Relaxed structures from a DFT study of P on N's site next to P on N's site in GaN (P63mc)

They can include metastable forms and reference structures, such as a clean host or a free molecule. Learned potentials proposed many of the starting structures, and made any amorphous part.

A periodic cell (Ga78N76P2, charge +2), relaxed in HSE06:
156
Lattice="11.1469 -2.7582 5.178 -1.5924 -8.2745 10.356 6.3697 -5.5163 -10.356" pbc="T T T"
N 7.964 -6.444 -8.411
Ga 6.362 -7.353 -7.782
N 9.56 -7.372 -5.862
N 12.757 -7.362 -5.819
N 6.365 -7.333 -5.838
N 4.743 -4.582 -5.825
Ga 7.973 -6.459 -5.254
Ga 6.393 -9.15 -5.183
Ga 11.143 -6.468 -5.246
Ga 4.783 -6.421 -5.186
N 7.975 -6.467 -3.307
N 11.132 -6.471 -3.301
N 6.348 -3.653 -3.29
N 6.378 -9.186 -3.229
N 9.552 -9.212 -3.239
N 12.734 -9.192 -3.219
N 15.918 -9.19 -3.225
N 4.792 -6.429 -3.226
N 3.183 -3.682 -3.217
Ga 7.986 -4.575 -2.956
Ga 4.786 -10.085 -2.586
Ga 7.96 -10.12 -2.596
Ga 11.146 -10.12 -2.597
Ga 14.331 -10.108 -2.59
Ga 9.551 -7.38 -2.608
Ga 12.714 -7.357 -2.589
Ga 15.902 -7.354 -2.597
Ga 6.387 -7.346 -2.605
Ga 4.795 -4.595 -2.612
P 8.408 -4.669 -0.72
P 10.702 -4.673 -0.716
N 6.346 -12.889 -0.621
N 7.93 -10.168 -0.644
N 4.76 -10.126 -0.638
N 11.166 -10.145 -0.647
N 14.35 -10.104 -0.641
N 9.548 -7.555 -0.643
N 6.367 -7.396 -0.643
N 12.735 -7.396 -0.629
N 3.204 -7.346 -0.634
N 4.84 -4.593 -0.646
N 3.188 -1.848 -0.633
Ga 7.941 -11.985 0.001
Ga 11.14 -11.951 -0.006
Ga 4.78 -11.943 0.043
Ga 14.344 -11.924 -0.004
Ga 9.548 -9.34 -0.001
Ga 3.185 -9.187 0.002
Ga 6.347 -9.238 -0.01
Ga 12.759 -9.239 -0.001
Ga 4.801 -6.445 0.009
Ga 14.302 -6.44 0.009
Ga 3.192 -3.686 0.001
Ga 1.585 -0.935 0.005
Ga 7.989 -6.732 0.119
Ga 11.109 -6.737 0.124
Ga 6.256 -3.541 0.084
N 9.568 -14.721 1.938
N 11.15 -11.953 1.944
N 14.34 -11.943 1.948
N 6.356 -9.195 1.936
N 9.559 -9.217 1.945
N 3.2 -3.691 1.94
N 7.958 -11.962 1.952
N 4.768 -11.946 1.977
N 3.17 -9.192 1.955
N 12.749 -9.203 1.952
N 7.97 -6.484 2.026
N 11.141 -6.486 2.03
N 1.593 -6.434 1.956
N 4.784 -6.439 1.956
N 6.378 -3.677 1.976
N 9.555 -3.594 2.196
Ga 6.358 -12.882 2.567
Ga 9.563 -12.878 2.56
Ga 12.746 -12.847 2.584
Ga 4.765 -10.104 2.581
Ga 7.952 -10.107 2.554
Ga 11.154 -10.116 2.583
Ga 14.347 -10.109 2.591
Ga 3.181 -7.353 2.586
Ga 6.348 -7.377 2.625
Ga 12.763 -7.383 2.622
Ga 1.597 -4.593 2.584
Ga 4.771 -4.611 2.607
Ga 7.949 -4.626 2.631
Ga 11.159 -4.627 2.631
Ga 3.189 -1.851 2.556
Ga 6.384 -1.822 2.606
Ga 9.554 -7.408 2.663
N 6.352 -12.869 4.516
N 9.57 -12.877 4.512
N 12.751 -12.868 4.53
N 4.76 -10.092 4.527
N 7.957 -10.062 4.487
N 11.154 -10.095 4.529
N 3.177 -7.35 4.539
N 1.599 -4.577 4.534
N 4.783 -4.599 4.544
N 14.32 -15.6 4.647
N 6.36 -7.353 4.561
N 9.559 -7.361 4.586
N 12.762 -7.364 4.559
N 7.956 -4.609 4.564
N 11.147 -4.613 4.563
Ga 7.961 -11.905 5.01
Ga 4.741 -11.933 5.108
Ga 11.17 -11.931 5.116
Ga 12.714 -14.686 5.22
Ga 3.182 -9.181 5.175
Ga 6.362 -9.188 5.173
Ga 9.556 -9.198 5.182
Ga 12.752 -9.2 5.185
Ga 1.617 -6.395 5.176
Ga 4.773 -6.435 5.184
Ga 7.958 -6.444 5.197
Ga 11.159 -6.448 5.195
Ga 3.194 -3.678 5.17
Ga 6.371 -3.682 5.191
Ga 9.549 -3.684 5.187
N 7.962 -11.861 6.924
N 11.162 -11.927 7.073
N 3.174 -9.195 7.125
N 6.364 -9.182 7.126
N 9.558 -9.182 7.134
N 1.579 -6.444 7.125
N 4.766 -6.439 7.127
N 7.961 -6.431 7.14
N 11.157 -6.434 7.133
N 12.709 -14.697 7.16
Ga 9.528 -12.852 7.406
Ga 4.779 -10.103 7.739
Ga 7.962 -10.088 7.731
Ga 11.144 -10.101 7.749
Ga 12.719 -12.859 7.76
Ga 1.604 -10.126 7.78
Ga 3.178 -7.352 7.761
Ga -0.009 -7.333 7.8
Ga 6.365 -7.338 7.757
Ga 9.56 -7.336 7.76
N 12.679 -12.858 9.725
N 4.781 -10.068 9.706
N 11.146 -10.062 9.715
N 7.968 -9.871 9.699
N 3.176 -7.352 9.713
N 6.366 -7.293 9.707
N 9.582 -7.28 9.711
Ga 3.163 -9.169 10.349
Ga 6.327 -9.074 10.356
Ga 9.607 -9.064 10.364
Ga 11.264 -11.805 10.452
Ga 7.966 -11.359 10.784
N 11.14 -11.949 12.343
N 6.38 -9.183 12.311
N 9.549 -9.181 12.321
Ga 7.962 -9.991 13.114

A periodic cell (Ga78N76P2), relaxed in HSE06:
156
Lattice="11.1469 -2.7582 5.178 -1.5924 -8.2745 10.356 6.3697 -5.5163 -10.356" pbc="T T T"
N 7.952 -6.44 -8.416
Ga 6.356 -7.357 -7.786
N 9.562 -7.362 -5.858
N 12.754 -7.354 -5.814
N 6.364 -7.35 -5.84
N 4.76 -4.605 -5.837
Ga 6.382 -9.173 -5.181
Ga 9.564 -9.179 -5.174
Ga 7.968 -6.459 -5.246
Ga 11.146 -6.456 -5.235
Ga 4.785 -6.433 -5.185
N 7.97 -6.474 -3.309
N 11.139 -6.473 -3.301
N 6.325 -3.653 -3.313
N 6.376 -9.189 -3.229
N 9.56 -9.199 -3.227
N 12.742 -9.196 -3.225
N 15.915 -9.196 -3.241
N 4.788 -6.432 -3.227
N 3.174 -3.673 -3.227
Ga 7.968 -4.585 -2.881
Ga 4.786 -10.105 -2.592
Ga 7.966 -10.107 -2.591
Ga 11.153 -10.116 -2.593
Ga 14.333 -10.118 -2.593
Ga 9.554 -7.356 -2.599
Ga 12.724 -7.355 -2.588
Ga 15.904 -7.361 -2.603
Ga 6.384 -7.348 -2.595
Ga 4.775 -4.59 -2.6
P 7.918 -4.595 -0.662
P 11.205 -4.595 -0.656
N 6.352 -12.871 -0.616
N 4.758 -10.134 -0.643
N 7.939 -10.144 -0.64
N 11.168 -10.142 -0.642
N 14.358 -10.134 -0.642
N 9.552 -7.499 -0.642
N 3.188 -7.356 -0.637
N 6.338 -7.417 -0.64
N 12.767 -7.423 -0.633
N 4.669 -4.595 -0.646
N 3.174 -1.839 -0.617
Ga 4.764 -11.953 0.018
Ga 7.942 -11.961 0.004
Ga 11.15 -11.961 -0.006
Ga 14.347 -11.96 -0.006
Ga 9.556 -9.296 -0.004
Ga 3.186 -9.191 -0.005
Ga 6.341 -9.235 -0.009
Ga 12.772 -9.244 -0.003
Ga 4.78 -6.432 0.001
Ga 14.325 -6.432 -0.003
Ga 3.116 -3.68 0.009
Ga 1.574 -0.923 -0.008
Ga 7.971 -6.671 0.093
Ga 11.134 -6.674 0.093
Ga 6.13 -3.567 0.082
N 9.551 -14.704 1.948
N 11.153 -11.953 1.944
N 14.342 -11.951 1.946
N 3.192 -9.187 1.944
N 6.366 -9.196 1.938
N 9.562 -9.211 1.944
N 12.754 -9.205 1.95
N 7.956 -11.953 1.953
N 4.764 -11.95 1.96
N 7.964 -6.485 2.023
N 11.139 -6.485 2.021
N 1.601 -6.431 1.955
N 4.783 -6.431 1.957
N 3.171 -3.682 1.953
N 6.319 -3.658 2.011
N 9.553 -3.631 2.1
Ga 6.356 -12.878 2.564
Ga 9.56 -12.868 2.567
Ga 12.75 -12.866 2.575
Ga 4.778 -10.107 2.577
Ga 7.96 -10.104 2.563
Ga 11.158 -10.114 2.578
Ga 14.347 -10.116 2.59
Ga 3.19 -7.352 2.588
Ga 6.351 -7.371 2.618
Ga 9.552 -7.393 2.65
Ga 12.753 -7.374 2.611
Ga 1.584 -4.594 2.592
Ga 4.749 -4.603 2.621
Ga 7.937 -4.606 2.587
Ga 11.168 -4.606 2.585
Ga 3.179 -1.842 2.56
Ga 6.369 -1.82 2.605
N 6.359 -12.876 4.51
N 9.574 -12.872 4.513
N 12.756 -12.874 4.519
N 1.711 -10.106 4.541
N 4.823 -10.1 4.518
N 7.978 -10.08 4.5
N 11.155 -10.099 4.521
N 3.206 -7.342 4.543
N 1.609 -4.563 4.541
N 7.949 -4.608 4.545
N 11.141 -4.608 4.543
N 14.319 -15.616 4.588
N 6.364 -7.359 4.562
N 9.543 -7.368 4.582
N 12.705 -7.366 4.553
N 4.776 -4.596 4.563
Ga 4.749 -11.939 5.109
Ga 7.965 -11.922 5.051
Ga 11.18 -11.935 5.118
Ga 12.728 -14.695 5.197
Ga 3.264 -9.181 5.183
Ga 6.395 -9.196 5.184
Ga 9.566 -9.205 5.191
Ga 12.744 -9.198 5.183
Ga 1.639 -6.383 5.182
Ga 4.787 -6.43 5.193
Ga 7.954 -6.439 5.189
Ga 11.129 -6.44 5.184
Ga 6.372 -3.676 5.18
Ga 9.543 -3.685 5.161
N 7.965 -11.899 6.966
N 11.196 -11.926 7.049
N 12.721 -14.698 7.143
N 3.199 -9.185 7.135
N 6.377 -9.2 7.137
N 9.567 -9.203 7.141
N 1.601 -6.427 7.134
N 4.782 -6.439 7.139
N 7.962 -6.442 7.139
N 11.142 -6.438 7.132
Ga 9.553 -12.858 7.482
Ga 12.746 -12.858 7.768
Ga 1.622 -10.119 7.794
Ga 4.783 -10.119 7.765
Ga 7.971 -10.121 7.767
Ga 11.163 -10.118 7.769
Ga 6.372 -7.359 7.77
Ga 9.557 -7.359 7.768
Ga 0.009 -7.332 7.796
Ga 3.188 -7.349 7.77
N 4.728 -10.049 9.721
N 7.973 -9.967 9.721
N 11.212 -10.045 9.725
N 3.168 -7.332 9.72
N 6.369 -7.335 9.719
N 9.581 -7.33 9.718
Ga 11.397 -11.835 10.446
Ga 3.15 -9.152 10.357
Ga 6.342 -9.155 10.358
Ga 9.601 -9.149 10.363
Ga 7.968 -11.684 10.557
N 6.369 -9.19 12.31
N 9.562 -9.189 12.319
N 11.196 -11.928 12.376
Ga 7.963 -10.061 13.015

A periodic cell (Ga78N76P2, charge +2), relaxed in DD-r2SCAN (18.4% exact exchange):
156
Lattice="11.0986 -2.7462 5.1569 -1.5855 -8.2385 10.3138 6.342 -5.4924 -10.3138" pbc="T T T"
N 7.93 -6.421 -8.375
Ga 6.335 -7.326 -7.749
N 6.338 -7.305 -5.813
N 9.519 -7.345 -5.837
N 12.702 -7.335 -5.794
N 4.723 -4.567 -5.8
Ga 6.366 -9.115 -5.16
Ga 4.762 -6.397 -5.163
Ga 7.938 -6.435 -5.231
Ga 11.095 -6.444 -5.223
N 7.941 -6.444 -3.292
N 11.083 -6.447 -3.287
N 6.32 -3.642 -3.276
N 6.351 -9.15 -3.215
N 9.511 -9.178 -3.225
N 12.679 -9.157 -3.205
N 15.849 -9.155 -3.21
N 4.771 -6.406 -3.212
N 3.169 -3.67 -3.203
Ga 7.951 -4.559 -2.941
Ga 7.925 -10.081 -2.584
Ga 11.098 -10.081 -2.584
Ga 14.269 -10.068 -2.577
Ga 4.765 -10.046 -2.574
Ga 9.509 -7.355 -2.596
Ga 6.36 -7.319 -2.593
Ga 12.659 -7.329 -2.577
Ga 15.833 -7.326 -2.585
Ga 4.774 -4.579 -2.6
P 10.66 -4.654 -0.709
P 8.368 -4.65 -0.714
N 6.319 -12.838 -0.617
N 4.739 -10.087 -0.635
N 7.895 -10.129 -0.64
N 11.118 -10.105 -0.643
N 14.288 -10.064 -0.637
N 9.507 -7.527 -0.64
N 6.339 -7.368 -0.639
N 12.679 -7.368 -0.625
N 3.189 -7.319 -0.63
N 4.818 -4.577 -0.642
N 3.174 -1.845 -0.629
Ga 4.759 -11.896 0.044
Ga 7.907 -11.937 0.003
Ga 11.091 -11.904 -0.004
Ga 14.281 -11.877 -0.003
Ga 9.506 -9.305 0
Ga 3.171 -9.152 0.004
Ga 6.319 -9.202 -0.009
Ga 12.703 -9.204 0.001
Ga 4.78 -6.421 0.01
Ga 14.24 -6.417 0.01
Ga 3.178 -3.675 0.003
Ga 1.578 -0.936 0.007
Ga 7.954 -6.705 0.119
Ga 11.061 -6.711 0.124
Ga 6.229 -3.531 0.085
N 9.526 -14.662 1.931
N 7.923 -11.915 1.945
N 11.102 -11.906 1.937
N 14.277 -11.896 1.941
N 3.156 -9.156 1.948
N 6.328 -9.159 1.929
N 9.517 -9.182 1.938
N 12.693 -9.168 1.945
N 1.586 -6.41 1.949
N 4.764 -6.415 1.949
N 3.187 -3.679 1.934
N 4.747 -11.899 1.97
N 7.935 -6.46 2.019
N 11.093 -6.462 2.023
N 6.351 -3.665 1.97
N 9.513 -3.582 2.188
Ga 7.917 -10.067 2.545
Ga 3.175 -1.847 2.547
Ga 6.33 -12.831 2.558
Ga 9.521 -12.827 2.551
Ga 12.691 -12.796 2.575
Ga 4.745 -10.064 2.572
Ga 11.106 -10.077 2.574
Ga 14.284 -10.069 2.582
Ga 12.708 -7.355 2.613
Ga 3.168 -7.325 2.576
Ga 6.32 -7.35 2.616
Ga 1.59 -4.578 2.575
Ga 4.75 -4.595 2.598
Ga 7.914 -4.611 2.624
Ga 11.11 -4.612 2.624
Ga 6.357 -1.818 2.597
Ga 9.512 -7.381 2.654
N 6.324 -12.818 4.499
N 9.529 -12.826 4.494
N 12.695 -12.817 4.513
N 4.739 -10.053 4.51
N 11.105 -10.056 4.512
N 7.922 -10.022 4.47
N 3.163 -7.322 4.521
N 6.332 -7.326 4.543
N 12.707 -7.337 4.541
N 1.592 -4.562 4.516
N 4.763 -4.584 4.527
N 7.921 -4.593 4.548
N 11.098 -4.598 4.547
N 14.257 -15.537 4.629
N 9.518 -7.334 4.568
Ga 7.927 -11.857 4.991
Ga 4.721 -11.886 5.089
Ga 11.122 -11.884 5.097
Ga 12.659 -14.627 5.201
Ga 6.335 -9.153 5.153
Ga 9.514 -9.163 5.163
Ga 12.696 -9.165 5.165
Ga 3.168 -9.146 5.156
Ga 1.609 -6.372 5.157
Ga 4.752 -6.411 5.164
Ga 7.923 -6.421 5.178
Ga 11.11 -6.425 5.175
Ga 3.18 -3.667 5.15
Ga 6.343 -3.67 5.172
Ga 9.508 -3.672 5.169
N 7.928 -11.813 6.897
N 11.114 -11.879 7.045
N 12.654 -14.637 7.132
N 3.159 -9.159 7.097
N 6.336 -9.146 7.098
N 9.516 -9.146 7.106
N 1.572 -6.421 7.097
N 4.745 -6.416 7.099
N 7.926 -6.407 7.113
N 11.109 -6.41 7.106
Ga 9.487 -12.8 7.379
Ga 12.664 -12.807 7.73
Ga 4.758 -10.063 7.709
Ga 11.096 -10.061 7.719
Ga 7.927 -10.048 7.701
Ga 3.164 -7.325 7.731
Ga 6.338 -7.311 7.727
Ga 9.519 -7.309 7.73
Ga 1.596 -10.087 7.75
Ga -0.009 -7.306 7.77
N 12.624 -12.806 9.687
N 4.76 -10.028 9.668
N 11.098 -10.023 9.677
N 7.934 -9.832 9.661
N 3.162 -7.325 9.675
N 6.338 -7.265 9.669
N 9.541 -7.253 9.672
Ga 3.149 -9.134 10.308
Ga 6.299 -9.039 10.315
Ga 9.565 -9.028 10.323
Ga 11.215 -11.759 10.411
Ga 7.932 -11.314 10.741
N 11.091 -11.902 12.295
N 6.352 -9.147 12.262
N 9.507 -9.145 12.271
Ga 7.927 -9.952 13.062

A periodic cell (Ga78N76P2), relaxed in DD-r2SCAN (18.4% exact exchange):
156
Lattice="11.0986 -2.7462 5.1569 -1.5855 -8.2385 10.3138 6.342 -5.4924 -10.3138" pbc="T T T"
N 7.916 -6.413 -8.379
Ga 6.327 -7.325 -7.751
N 6.335 -7.318 -5.814
N 9.519 -7.33 -5.832
N 12.697 -7.322 -5.789
N 4.738 -4.585 -5.811
Ga 6.353 -9.133 -5.158
Ga 9.521 -9.139 -5.151
Ga 4.762 -6.406 -5.161
Ga 7.932 -6.431 -5.222
Ga 11.096 -6.428 -5.212
N 7.934 -6.446 -3.294
N 11.089 -6.445 -3.286
N 6.295 -3.637 -3.298
N 6.346 -9.15 -3.214
N 9.517 -9.16 -3.212
N 12.686 -9.156 -3.21
N 15.845 -9.157 -3.226
N 4.766 -6.404 -3.212
N 3.158 -3.658 -3.212
Ga 7.931 -4.565 -2.866
Ga 4.763 -10.062 -2.579
Ga 7.93 -10.064 -2.578
Ga 11.103 -10.072 -2.58
Ga 14.27 -10.074 -2.58
Ga 6.354 -7.317 -2.582
Ga 9.511 -7.325 -2.586
Ga 12.667 -7.324 -2.575
Ga 15.833 -7.329 -2.591
Ga 4.752 -4.57 -2.588
P 7.881 -4.575 -0.658
P 11.156 -4.575 -0.651
N 6.322 -12.815 -0.612
N 4.736 -10.09 -0.638
N 7.903 -10.1 -0.635
N 11.118 -10.099 -0.637
N 14.294 -10.09 -0.638
N 9.509 -7.467 -0.637
N 6.309 -7.385 -0.636
N 12.71 -7.392 -0.629
N 3.172 -7.325 -0.633
N 4.646 -4.575 -0.641
N 3.159 -1.831 -0.612
Ga 4.742 -11.901 0.02
Ga 7.906 -11.91 0.006
Ga 11.1 -11.909 -0.003
Ga 14.283 -11.908 -0.004
Ga 9.513 -9.256 -0.002
Ga 3.171 -9.151 -0.003
Ga 6.312 -9.195 -0.007
Ga 12.715 -9.204 0
Ga 4.757 -6.404 0.002
Ga 14.262 -6.404 -0.001
Ga 3.1 -3.664 0.012
Ga 1.565 -0.919 -0.006
Ga 7.934 -6.642 0.095
Ga 11.084 -6.644 0.095
Ga 6.101 -3.552 0.084
N 9.508 -14.641 1.942
N 7.92 -11.901 1.947
N 11.103 -11.901 1.938
N 14.278 -11.9 1.94
N 6.336 -9.156 1.932
N 9.519 -9.172 1.938
N 12.698 -9.166 1.944
N 3.177 -9.147 1.937
N 1.593 -6.403 1.948
N 3.156 -3.667 1.947
N 4.742 -11.898 1.954
N 7.927 -6.457 2.017
N 11.089 -6.457 2.015
N 4.76 -6.404 1.95
N 6.29 -3.642 2.006
N 9.509 -3.616 2.094
Ga 6.327 -12.823 2.555
Ga 9.517 -12.812 2.558
Ga 12.693 -12.811 2.566
Ga 4.756 -10.064 2.569
Ga 7.924 -10.06 2.555
Ga 11.108 -10.07 2.57
Ga 14.283 -10.072 2.582
Ga 9.509 -7.361 2.641
Ga 3.174 -7.32 2.58
Ga 6.321 -7.34 2.61
Ga 12.696 -7.343 2.603
Ga 1.575 -4.574 2.584
Ga 4.726 -4.583 2.613
Ga 7.901 -4.586 2.581
Ga 11.118 -4.586 2.579
Ga 3.164 -1.835 2.552
Ga 6.34 -1.812 2.597
N 6.33 -12.82 4.493
N 9.531 -12.817 4.496
N 12.699 -12.819 4.502
N 1.703 -10.062 4.524
N 4.801 -10.057 4.501
N 11.105 -10.056 4.505
N 7.942 -10.036 4.483
N 3.191 -7.31 4.527
N 6.335 -7.328 4.545
N 12.647 -7.335 4.536
N 4.753 -4.576 4.546
N 7.913 -4.589 4.529
N 11.091 -4.588 4.527
N 1.6 -4.543 4.524
N 14.255 -15.549 4.571
N 9.5 -7.337 4.565
Ga 7.929 -11.871 5.033
Ga 4.727 -11.888 5.09
Ga 11.13 -11.884 5.099
Ga 9.5 -3.669 5.143
Ga 12.671 -14.631 5.178
Ga 6.366 -9.156 5.166
Ga 9.523 -9.165 5.172
Ga 12.687 -9.159 5.164
Ga 3.249 -9.141 5.164
Ga 1.631 -6.355 5.164
Ga 4.765 -6.402 5.175
Ga 7.918 -6.412 5.171
Ga 11.078 -6.412 5.166
Ga 6.343 -3.66 5.162
N 7.929 -11.848 6.939
N 11.146 -11.875 7.022
N 12.664 -14.635 7.116
N 6.348 -9.16 7.11
N 9.524 -9.163 7.114
N 3.183 -9.146 7.108
N 1.592 -6.399 7.107
N 4.759 -6.411 7.112
N 7.926 -6.415 7.112
N 11.092 -6.411 7.105
Ga 9.511 -12.802 7.455
Ga 12.69 -12.802 7.738
Ga 4.76 -10.075 7.736
Ga 7.935 -10.077 7.737
Ga 11.113 -10.074 7.74
Ga 3.172 -7.317 7.741
Ga 6.343 -7.328 7.741
Ga 9.514 -7.328 7.739
Ga 1.613 -10.076 7.765
Ga 0.007 -7.3 7.767
N 4.705 -10.005 9.683
N 11.162 -10.001 9.688
N 7.936 -9.924 9.683
N 3.153 -7.3 9.683
N 6.339 -7.304 9.681
N 9.537 -7.299 9.68
Ga 3.134 -9.112 10.317
Ga 6.312 -9.116 10.317
Ga 9.558 -9.11 10.323
Ga 11.346 -11.784 10.407
Ga 7.932 -11.635 10.516
N 11.146 -11.876 12.328
N 6.34 -9.151 12.262
N 9.519 -9.15 12.271
Ga 7.926 -10.017 12.964

A periodic cell (Ga78N76P2, charge +2), relaxed in r2SCAN:
156
Lattice="11.1433 -2.7573 5.1844 -1.5919 -8.2718 10.3687 6.3676 -5.5145 -10.3687" pbc="T T T"
N 7.961 -6.447 -8.422
Ga 6.36 -7.355 -7.789
N 9.557 -7.374 -5.868
N 12.752 -7.364 -5.826
N 6.363 -7.335 -5.845
N 4.743 -4.586 -5.833
Ga 7.97 -6.46 -5.257
Ga 6.391 -9.152 -5.186
Ga 11.139 -6.469 -5.249
Ga 4.781 -6.423 -5.189
N 7.973 -6.47 -3.31
N 11.128 -6.474 -3.304
N 6.346 -3.657 -3.294
N 6.377 -9.187 -3.233
N 9.549 -9.214 -3.243
N 12.73 -9.194 -3.223
N 15.913 -9.192 -3.229
N 4.79 -6.432 -3.23
N 3.182 -3.686 -3.221
Ga 7.983 -4.578 -2.946
Ga 4.784 -10.085 -2.587
Ga 7.957 -10.121 -2.597
Ga 11.143 -10.121 -2.597
Ga 14.326 -10.109 -2.59
Ga 9.548 -7.384 -2.609
Ga 12.71 -7.359 -2.59
Ga 15.898 -7.356 -2.598
Ga 6.385 -7.348 -2.606
Ga 4.793 -4.598 -2.613
P 8.387 -4.663 -0.713
P 10.719 -4.666 -0.709
N 6.344 -12.889 -0.622
N 7.928 -10.169 -0.645
N 4.758 -10.126 -0.639
N 11.163 -10.146 -0.648
N 14.345 -10.105 -0.641
N 9.546 -7.555 -0.644
N 6.365 -7.398 -0.643
N 12.732 -7.398 -0.63
N 3.202 -7.348 -0.634
N 4.836 -4.597 -0.647
N 3.187 -1.852 -0.634
Ga 7.939 -11.985 0.003
Ga 11.136 -11.952 -0.003
Ga 4.778 -11.943 0.044
Ga 14.338 -11.925 -0.001
Ga 9.545 -9.34 0.002
Ga 3.184 -9.189 0.005
Ga 6.346 -9.239 -0.007
Ga 12.753 -9.24 0.002
Ga 4.799 -6.448 0.011
Ga 14.298 -6.443 0.011
Ga 3.19 -3.688 0.005
Ga 1.584 -0.939 0.007
Ga 7.987 -6.727 0.119
Ga 11.107 -6.732 0.123
Ga 6.259 -3.549 0.083
N 9.563 -14.721 1.94
N 11.146 -11.954 1.946
N 6.354 -9.197 1.939
N 9.556 -9.219 1.948
N 3.198 -3.694 1.944
N 7.955 -11.962 1.953
N 4.766 -11.947 1.978
N 14.335 -11.944 1.951
N 3.169 -9.193 1.958
N 12.744 -9.205 1.954
N 7.967 -6.487 2.029
N 11.138 -6.488 2.032
N 1.592 -6.437 1.958
N 4.782 -6.441 1.958
N 6.375 -3.68 1.98
N 9.552 -3.598 2.198
Ga 6.355 -12.883 2.571
Ga 9.559 -12.878 2.565
Ga 12.741 -12.847 2.59
Ga 4.764 -10.106 2.586
Ga 7.949 -10.108 2.56
Ga 11.15 -10.118 2.589
Ga 14.342 -10.11 2.596
Ga 3.18 -7.355 2.591
Ga 6.346 -7.38 2.63
Ga 12.759 -7.385 2.627
Ga 1.596 -4.597 2.59
Ga 4.769 -4.614 2.612
Ga 7.945 -4.629 2.638
Ga 11.156 -4.631 2.637
Ga 3.188 -1.854 2.562
Ga 6.381 -1.825 2.611
Ga 9.551 -7.41 2.667
N 6.35 -12.87 4.52
N 9.567 -12.878 4.516
N 12.746 -12.868 4.536
N 4.758 -10.094 4.533
N 7.954 -10.063 4.494
N 11.15 -10.097 4.535
N 3.177 -7.352 4.544
N 1.598 -4.581 4.54
N 4.781 -4.602 4.55
N 6.358 -7.356 4.567
N 9.556 -7.363 4.591
N 12.758 -7.366 4.565
N 7.953 -4.612 4.571
N 11.143 -4.617 4.569
N 14.315 -15.599 4.651
Ga 7.958 -11.907 5.02
Ga 4.741 -11.935 5.118
Ga 11.165 -11.933 5.126
Ga 12.71 -14.686 5.228
Ga 3.181 -9.182 5.185
Ga 6.36 -9.19 5.181
Ga 9.552 -9.2 5.191
Ga 12.747 -9.202 5.194
Ga 11.155 -6.451 5.204
Ga 1.616 -6.398 5.186
Ga 4.772 -6.437 5.193
Ga 7.955 -6.447 5.206
Ga 3.193 -3.682 5.179
Ga 6.368 -3.685 5.199
Ga 9.546 -3.687 5.196
N 7.96 -11.862 6.934
N 11.159 -11.927 7.082
N 3.173 -9.196 7.134
N 6.362 -9.183 7.135
N 9.554 -9.183 7.143
N 1.579 -6.446 7.134
N 4.765 -6.442 7.136
N 7.958 -6.434 7.149
N 11.153 -6.437 7.143
N 12.705 -14.697 7.168
Ga 9.525 -12.853 7.429
Ga 7.959 -10.09 7.743
Ga 12.715 -12.86 7.771
Ga 1.603 -10.128 7.792
Ga 4.777 -10.104 7.752
Ga 11.14 -10.102 7.761
Ga 3.177 -7.354 7.773
Ga -0.009 -7.336 7.811
Ga 6.363 -7.341 7.769
Ga 9.557 -7.338 7.772
N 12.677 -12.859 9.736
N 4.778 -10.069 9.718
N 11.143 -10.063 9.727
N 7.965 -9.871 9.711
N 3.175 -7.355 9.725
N 6.364 -7.295 9.719
N 9.579 -7.282 9.723
Ga 3.161 -9.172 10.364
Ga 6.324 -9.076 10.372
Ga 9.604 -9.066 10.38
Ga 11.254 -11.811 10.463
Ga 7.964 -11.364 10.794
N 6.376 -9.183 12.327
N 9.547 -9.181 12.336
N 11.137 -11.95 12.359
Ga 7.959 -9.992 13.128
